Relaxed structures from a DFT study of these cases:
- MoO2Cl2 adsorbed on a full inhibitor layer of benzotriazole (bound by benzotriazole → C6H4N3* + ½ H2; 5.0 per nm²) on bare TiN(100)
- the reaction MoO2Cl2 → MoO2Cl* + Cl* at a full inhibitor layer of benzotriazole (bound by benzotriazole → C6H4N3* + ½ H2; 5.0 per nm²) on bare TiN(100)
- MoO2Cl2 adsorbed on a full inhibitor layer of benzotriazole (bound by benzotriazole → C6H4N3* + ½ H2; 5.0 per nm²), less one molecule per cell, on bare TiN(100)
- the reaction MoO2Cl2 → MoO2Cl2* (between the inhibitors) at a full inhibitor layer of benzotriazole (bound by benzotriazole → C6H4N3* + ½ H2; 5.0 per nm²), less one molecule per cell, on bare TiN(100)
- the reaction [C6H4N3]* + MoO2Cl2 → Cl* + [C6H4N3]MoO2Cl* at a full inhibitor layer of benzotriazole (bound by benzotriazole → C6H4N3* + ½ H2; 5.0 per nm²), less one molecule per cell, on bare TiN(100)

They can include metastable forms and reference structures, such as a clean host or a free molecule. Learned potentials proposed many of the starting structures, and made any amorphous part.

A slab (C48Cl2H32MoN104O2Ti80), relaxed in r2SCAN+rVV10 with the first 80 atoms held:
269
Lattice="13.3585 0 0 0 13.3585 0 0 0 30" pbc="T T F"
N 0 0 6
N 6.679 0 6
Ti 4.676 0.668 6
Ti 11.355 0.668 6
N 2.672 1.336 6
N 9.351 1.336 6
Ti 0.668 2.004 6
Ti 7.347 2.004 6
N 5.343 2.672 6
N 12.023 2.672 6
Ti 3.34 3.34 6
Ti 10.019 3.34 6
N 1.336 4.008 6
N 8.015 4.008 6
Ti 6.011 4.676 6
Ti 12.691 4.676 6
N 4.008 5.343 6
N 10.687 5.343 6
Ti 2.004 6.011 6
Ti 8.683 6.011 6
N 0 6.679 6
N 6.679 6.679 6
Ti 4.676 7.347 6
Ti 11.355 7.347 6
N 2.672 8.015 6
N 9.351 8.015 6
Ti 0.668 8.683 6
Ti 7.347 8.683 6
N 5.343 9.351 6
N 12.023 9.351 6
Ti 3.34 10.019 6
Ti 10.019 10.019 6
N 1.336 10.687 6
N 8.015 10.687 6
Ti 6.011 11.355 6
Ti 12.691 11.355 6
N 4.008 12.023 6
N 10.687 12.023 6
Ti 2.004 12.691 6
Ti 8.683 12.691 6
Ti 0 0 8.112
Ti 6.679 0 8.112
N 4.676 0.668 8.112
N 11.355 0.668 8.112
Ti 2.672 1.336 8.112
Ti 9.351 1.336 8.112
N 0.668 2.004 8.112
N 7.347 2.004 8.112
Ti 5.343 2.672 8.112
Ti 12.023 2.672 8.112
N 3.34 3.34 8.112
N 10.019 3.34 8.112
Ti 1.336 4.008 8.112
Ti 8.015 4.008 8.112
N 6.011 4.676 8.112
N 12.691 4.676 8.112
Ti 4.008 5.343 8.112
Ti 10.687 5.343 8.112
N 2.004 6.011 8.112
N 8.683 6.011 8.112
Ti 0 6.679 8.112
Ti 6.679 6.679 8.112
N 4.676 7.347 8.112
N 11.355 7.347 8.112
Ti 2.672 8.015 8.112
Ti 9.351 8.015 8.112
N 0.668 8.683 8.112
N 7.347 8.683 8.112
Ti 5.343 9.351 8.112
Ti 12.023 9.351 8.112
N 3.34 10.019 8.112
N 10.019 10.019 8.112
Ti 1.336 10.687 8.112
Ti 8.015 10.687 8.112
N 6.011 11.355 8.112
N 12.691 11.355 8.112
Ti 4.008 12.023 8.112
Ti 10.687 12.023 8.112
N 2.004 12.691 8.112
N 8.683 12.691 8.112
N 6.677 0.007 10.222
Ti 4.667 0.664 10.225
N 9.356 1.346 10.245
Ti 7.382 2.014 10.241
Ti 3.334 3.335 10.246
Ti 6.007 4.683 10.237
Ti 2 5.985 10.249
Ti 4.695 7.349 10.219
Ti 11.357 7.331 10.215
N 2.667 8.011 10.233
Ti 0.64 8.656 10.205
Ti 7.339 8.689 10.246
N 12.021 9.35 10.211
N 5.348 9.357 10.247
Ti 3.366 10.036 10.206
Ti 10.016 10.013 10.209
N 1.331 10.684 10.231
Ti 6.018 11.358 10.219
Ti 12.665 11.38 10.21
Ti 2.015 12.715 10.208
Ti 8.702 12.722 10.233
N 13.35 13.351 10.234
Ti 11.335 0.691 10.263
N 2.671 1.341 10.259
Ti 0.646 1.987 10.347
N 5.349 2.672 10.257
N 12.019 2.664 10.294
Ti 10.024 3.318 10.28
N 1.338 3.993 10.285
N 8.021 4.015 10.279
Ti 12.689 4.643 10.268
N 4.006 5.345 10.269
N 10.681 5.333 10.27
Ti 8.678 6.006 10.258
N 0.001 6.657 10.256
N 6.688 6.688 10.255
N 9.346 8.012 10.276
N 8.016 10.696 10.252
N 4.011 12.027 10.259
N 10.681 12.025 10.256
N 11.331 0.607 12.25
N 7.389 1.993 12.247
N 6.006 4.699 12.22
N 4.646 7.413 12.243
N 11.351 7.363 12.207
Ti 2.647 8.007 12.216
N 3.287 10 12.235
N 10.021 10.013 12.204
Ti 1.332 10.663 12.202
N 8.691 12.748 12.242
N 9.977 3.38 12.345
N 12.697 4.641 12.253
Ti 12.053 9.349 12.325
N 12.667 11.3 12.284
N 6.034 11.366 12.282
N 2.024 12.629 12.273
Ti 6.677 13.356 12.315
N 4.679 0.658 12.352
N 0.668 2.006 12.382
Ti 5.329 2.669 12.358
N 3.366 3.349 12.374
Ti 1.396 4.048 12.415
Ti 7.988 4.02 12.439
Ti 4.045 5.392 12.397
Ti 10.666 5.366 12.385
N 2.016 6.02 12.423
N 8.687 6.024 12.433
Ti 0.003 6.675 12.38
Ti 6.711 6.721 12.379
Ti 9.391 8.05 12.358
N 0.67 8.677 12.36
N 7.35 8.705 12.412
Ti 5.313 9.374 12.372
Ti 7.996 10.668 12.364
Ti 4.01 12.01 12.413
Ti 10.657 11.992 12.406
Ti 2.694 1.299 12.494
Ti 13.335 13.323 12.459
Ti 12.039 2.675 12.725
Ti 9.28 1.3 12.829
O 2.512 1.226 14.344
N 6.01 3.009 14.324
N 11.407 5.819 14.345
N 11.71 9.227 14.319
N 8.695 11.009 14.326
O 13.287 13.038 14.319
N 7.012 0.175 14.355
N 4.794 5.961 14.416
N 12.665 6.332 14.381
N 6.04 6.503 14.355
N 4.775 10.029 14.384
N 4.232 11.277 14.431
N 9.905 11.634 14.419
Mo 0.667 1.377 14.473
N 7.17 3.7 14.474
Cl 10.735 1.833 14.627
N 1.005 3.72 14.649
N 8.142 0.838 14.693
N 12.997 3.408 14.699
N 10.525 8.667 14.691
H 0.867 10.582 14.855
N 5.385 2.761 15.437
C 12.362 9.604 15.444
N 6.282 13.164 15.356
N 10.861 5.716 15.515
H 8.294 7.87 15.503
N 4.809 9.433 15.535
N 8.134 10.765 15.473
N 4.274 6.043 15.61
C 6.332 6.936 15.601
C 12.935 6.541 15.692
C 0.226 10.238 15.662
C 3.941 11.496 15.743
C 10.109 11.808 15.749
C 7.268 3.929 15.813
H 1.639 7.24 15.825
H 3.273 0.189 15.928
N 12.53 3.43 15.937
C 1.373 3.872 15.964
H 3.53 3.932 16.02
N 10.393 8.665 15.982
H 12.012 12.82 15.983
C 8.111 0.909 16.067
H 9.061 5.096 16.146
C 7.44 7.608 16.109
C 6.142 3.321 16.414
C 11.777 6.156 16.407
C 5.217 6.615 16.404
C 0.729 6.981 16.354
C 4.297 10.316 16.435
C 8.99 11.243 16.408
C 3.476 12.617 16.434
C 6.928 0.235 16.463
C 11.521 9.237 16.512
C 11.144 12.409 16.47
C 2.617 3.94 16.585
C 8.197 4.622 16.59
C 0.198 3.73 16.743
Cl 0.687 0.811 16.789
H 9.813 2.053 16.825
C 0.582 10.474 16.973
C 8.921 1.494 17.055
H 1.506 10.989 17.183
C 7.408 7.92 17.448
C 0.663 7.028 17.728
C 6.558 0.075 17.803
C 5.944 3.338 17.797
C 11.721 6.227 17.802
C 5.208 6.914 17.769
C 11.897 9.471 17.834
C 4.143 10.207 17.824
C 8.89 11.241 17.805
C 11.02 12.414 17.839
C 3.33 12.496 17.8
C 7.955 4.682 17.945
H 8.262 8.433 17.875
C 2.617 3.966 17.964
C 13.115 10.087 18.043
C 0.218 3.715 18.144
H 5.668 12.879 18.061
H 5.13 2.782 18.238
H 10.827 5.937 18.339
H 1.533 7.361 18.282
C 6.317 7.566 18.27
H 4.419 9.298 18.337
H 8.02 10.82 18.293
C 8.527 1.352 18.367
H 4.364 6.645 18.394
C 12.855 6.664 18.442
H 11.811 12.871 18.423
H 2.961 13.349 18.356
C 6.853 4.043 18.549
H 3.565 4.05 18.478
C 3.652 11.308 18.49
C 9.915 11.834 18.502
H 8.636 5.243 18.575
C 7.372 0.642 18.748
H 12.663 3.561 18.7
C 1.443 3.858 18.74
H 11.251 9.186 18.653
H 9.14 1.808 19.136
H 0.085 10.298 19.054
H 6.356 7.815 19.325
H 12.87 6.731 19.524
H 6.739 4.093 19.626
H 3.518 11.269 19.565
H 9.872 11.875 19.584
H 7.129 0.551 19.801
H 1.526 3.851 19.82

A slab (C48H32N104Ti80), relaxed in r2SCAN+rVV10 with the first 80 atoms held:
264
Lattice="13.3585 0 0 0 13.3585 0 0 0 27.5" pbc="T T F"
N 0 0 6
N 6.679 0 6
Ti 4.676 0.668 6
Ti 11.355 0.668 6
N 2.672 1.336 6
N 9.351 1.336 6
Ti 0.668 2.004 6
Ti 7.347 2.004 6
N 5.343 2.672 6
N 12.023 2.672 6
Ti 3.34 3.34 6
Ti 10.019 3.34 6
N 1.336 4.008 6
N 8.015 4.008 6
Ti 6.011 4.676 6
Ti 12.691 4.676 6
N 4.008 5.343 6
N 10.687 5.343 6
Ti 2.004 6.011 6
Ti 8.683 6.011 6
N 0 6.679 6
N 6.679 6.679 6
Ti 4.676 7.347 6
Ti 11.355 7.347 6
N 2.672 8.015 6
N 9.351 8.015 6
Ti 0.668 8.683 6
Ti 7.347 8.683 6
N 5.343 9.351 6
N 12.023 9.351 6
Ti 3.34 10.019 6
Ti 10.019 10.019 6
N 1.336 10.687 6
N 8.015 10.687 6
Ti 6.011 11.355 6
Ti 12.691 11.355 6
N 4.008 12.023 6
N 10.687 12.023 6
Ti 2.004 12.691 6
Ti 8.683 12.691 6
Ti 0 0 8.112
Ti 6.679 0 8.112
N 4.676 0.668 8.112
N 11.355 0.668 8.112
Ti 2.672 1.336 8.112
Ti 9.351 1.336 8.112
N 0.668 2.004 8.112
N 7.347 2.004 8.112
Ti 5.343 2.672 8.112
Ti 12.023 2.672 8.112
N 3.34 3.34 8.112
N 10.019 3.34 8.112
Ti 1.336 4.008 8.112
Ti 8.015 4.008 8.112
N 6.011 4.676 8.112
N 12.691 4.676 8.112
Ti 4.008 5.343 8.112
Ti 10.687 5.343 8.112
N 2.004 6.011 8.112
N 8.683 6.011 8.112
Ti 0 6.679 8.112
Ti 6.679 6.679 8.112
N 4.676 7.347 8.112
N 11.355 7.347 8.112
Ti 2.672 8.015 8.112
Ti 9.351 8.015 8.112
N 0.668 8.683 8.112
N 7.347 8.683 8.112
Ti 5.343 9.351 8.112
Ti 12.023 9.351 8.112
N 3.34 10.019 8.112
N 10.019 10.019 8.112
Ti 1.336 10.687 8.112
Ti 8.015 10.687 8.112
N 6.011 11.355 8.112
N 12.691 11.355 8.112
Ti 4.008 12.023 8.112
Ti 10.687 12.023 8.112
N 2.004 12.691 8.112
N 8.683 12.691 8.112
N 6.683 0.005 10.233
Ti 4.69 0.66 10.219
Ti 11.328 0.673 10.242
N 2.677 1.339 10.244
Ti 0.66 2.023 10.212
Ti 7.359 2.023 10.232
Ti 3.348 3.357 10.245
Ti 6.012 4.689 10.242
Ti 12.689 4.668 10.235
Ti 1.996 5.98 10.244
Ti 4.693 7.348 10.232
Ti 11.349 7.335 10.227
N 2.667 8.009 10.243
Ti 0.645 8.67 10.216
N 12.02 9.344 10.22
Ti 3.364 10.031 10.211
Ti 10.022 10.012 10.222
N 1.332 10.683 10.234
Ti 12.663 11.348 10.213
Ti 6.011 11.353 10.225
N 4.013 12.026 10.248
Ti 2.022 12.684 10.227
Ti 8.69 12.694 10.225
N 13.354 13.356 10.24
N 9.35 1.342 10.278
N 5.342 2.675 10.25
N 12.012 2.665 10.253
Ti 10.013 3.338 10.258
N 1.341 4.001 10.27
N 8.018 4.017 10.279
N 10.678 5.336 10.268
N 4.005 5.35 10.271
Ti 8.675 6.01 10.265
N 0.002 6.669 10.253
N 6.685 6.69 10.269
N 9.346 8.01 10.286
Ti 7.345 8.686 10.262
N 5.35 9.356 10.263
N 8.016 10.683 10.257
N 10.684 12.024 10.251
Ti 2.682 1.327 12.238
N 0.696 1.941 12.23
N 7.346 2.015 12.214
N 12.708 4.642 12.215
N 5.998 4.7 12.222
N 11.359 7.339 12.22
Ti 2.648 8.007 12.224
N 10.027 10.005 12.212
Ti 1.335 10.685 12.22
N 8.689 12.696 12.205
Ti 0.002 13.34 12.227
N 4.637 7.414 12.257
Ti 12.051 9.364 12.321
N 3.288 10.003 12.252
N 6.048 11.372 12.283
Ti 6.67 13.348 12.332
N 4.678 0.666 12.375
N 11.352 0.657 12.4
Ti 5.335 2.658 12.361
Ti 12.016 2.656 12.355
N 3.34 3.333 12.407
N 10.011 3.333 12.431
Ti 1.341 3.989 12.409
Ti 7.991 4.015 12.442
Ti 10.683 5.334 12.387
Ti 4.013 5.351 12.401
N 2.001 6.007 12.415
N 8.684 6.018 12.441
Ti 6.689 6.719 12.4
Ti 13.357 6.669 12.382
Ti 9.402 8.03 12.405
N 0.671 8.681 12.365
N 7.35 8.702 12.432
Ti 5.315 9.393 12.392
Ti 8.022 10.681 12.379
N 12.692 11.357 12.363
Ti 3.997 12.045 12.376
Ti 10.684 12.023 12.385
N 1.997 12.686 12.388
Ti 9.321 1.329 12.454
N 7.283 0.284 14.297
N 12.813 2.831 14.332
N 5.997 3.011 14.346
N 11.636 9.114 14.314
N 11.502 5.629 14.363
N 4.751 5.87 14.423
N 12.703 6.266 14.384
N 5.955 6.496 14.378
N 4.805 10.155 14.428
N 8.781 11.059 14.371
N 4.258 11.403 14.374
N 10.01 11.646 14.379
N 8.465 0.927 14.493
N 0.668 3.419 14.46
N 7.163 3.701 14.453
N 10.464 8.486 14.588
H 0.832 10.26 15.028
N 12.426 2.172 15.386
N 6.632 13.354 15.382
N 5.377 2.833 15.478
N 11.164 5.132 15.514
H 8.074 8.045 15.542
C 12.301 9.266 15.479
H 3.201 0.427 15.625
N 4.196 5.932 15.606
C 6.173 6.994 15.616
N 4.846 9.674 15.633
N 8.319 10.805 15.559
C 3.957 11.74 15.648
C 1.078 3.114 15.725
C 13.152 6.163 15.658
H 1.748 7.118 15.741
C 10.353 11.76 15.683
C 8.554 1.064 15.846
C 7.273 4.007 15.773
C 0.187 9.824 15.787
H 12.33 12.663 15.752
N 10.341 8.234 15.861
H 3.004 4.076 16.044
H 9.066 5.207 16.006
C 7.222 7.749 16.135
C 3.432 12.906 16.215
H 10.385 2.144 16.271
C 0.048 2.336 16.309
C 0.964 6.602 16.28
C 11.501 12.249 16.313
C 7.394 0.462 16.397
C 6.149 3.438 16.418
C 12.161 5.453 16.376
C 5.06 6.618 16.4
C 4.335 10.637 16.449
C 9.275 11.227 16.429
C 2.215 3.464 16.461
C 8.21 4.755 16.488
C 11.468 8.712 16.472
C 9.503 1.667 16.678
C 0.563 9.819 17.113
H 1.519 10.244 17.398
C 7.136 8.092 17.462
C 0.096 1.92 17.644
C 1.084 6.327 17.623
C 3.293 12.915 17.588
C 12.3 5.18 17.74
C 11.531 12.171 17.687
C 7.162 0.415 17.776
C 2.246 3.047 17.776
C 5.973 3.547 17.802
C 8.003 4.88 17.843
C 4.993 6.965 17.754
C 11.86 8.716 17.813
C 4.19 10.663 17.84
C 9.304 11.201 17.827
H 7.944 8.664 17.902
C 9.256 1.619 18.033
H 2.901 0.445 18.064
H 12.633 1.364 18.077
H 1.974 6.655 18.145
C 13.087 9.272 18.11
H 12.422 12.495 18.212
H 6.268 13.301 18.165
H 5.144 3.055 18.291
H 11.536 4.629 18.276
C 0.091 5.631 18.348
C 6.043 7.698 18.264
C 1.205 2.296 18.366
H 3.089 3.335 18.391
H 8.699 5.474 18.425
H 4.167 6.643 18.376
H 4.49 9.815 18.44
H 8.454 10.843 18.393
C 10.445 11.669 18.437
C 3.664 11.813 18.39
C 6.908 4.275 18.497
C 8.11 0.999 18.58
H 11.222 8.294 18.58
H 9.965 2.085 18.709
H 0.071 9.289 19.139
H 6.04 7.971 19.314
H 1.284 2.022 19.412
H 0.253 5.44 19.402
H 10.519 11.658 19.518
H 3.538 11.884 19.465
H 6.807 4.394 19.57
H 7.979 1 19.656
